Relaxed crystal structures

MgCdGe2As4 (I-4), relaxed in HSEsol:
{"group": "I-4", "cell": {"a": 5.923, "c": 11.092}, "sites": [["Mg", "2a", 0, 0, 0], ["Cd", "2c", 0, 0.5, 0.25], ["Ge", "2b", 0, 0, 0.5], ["Ge", "2d", 0, 0.5, 0.75], ["As", "8g", 0.2225, 0.2524, 0.6235]]}
